Relaxed crystal structures

LaCoSi (P213), relaxed in r2SCAN:
{"group": "P2_13", "cell": {"a": 6.189}, "sites": [["La", "4a", 0.152, 0.152, 0.152], ["Co", "4a", 0.4163, 0.4163, 0.4163], ["Si", "4a", 0.8471, 0.8471, 0.8471]]}

YbCoSi (Pnma), relaxed in r2SCAN:
{"group": "Pnma", "cell": {"a": 6.919, "b": 4.165, "c": 6.728}, "sites": [["Yb", "4c", 0.0126, 0.25, 0.184], ["Co", "4c", 0.3546, 0.25, 0.9319], ["Si", "4c", 0.1926, 0.25, 0.6067]]}

LaCoGe (P213), relaxed in r2SCAN:
{"group": "P2_13", "cell": {"a": 6.279}, "sites": [["La", "4a", 0.1505, 0.1505, 0.1505], ["Co", "4a", 0.4267, 0.4267, 0.4267], ["Ge", "4a", 0.844, 0.844, 0.844]]}
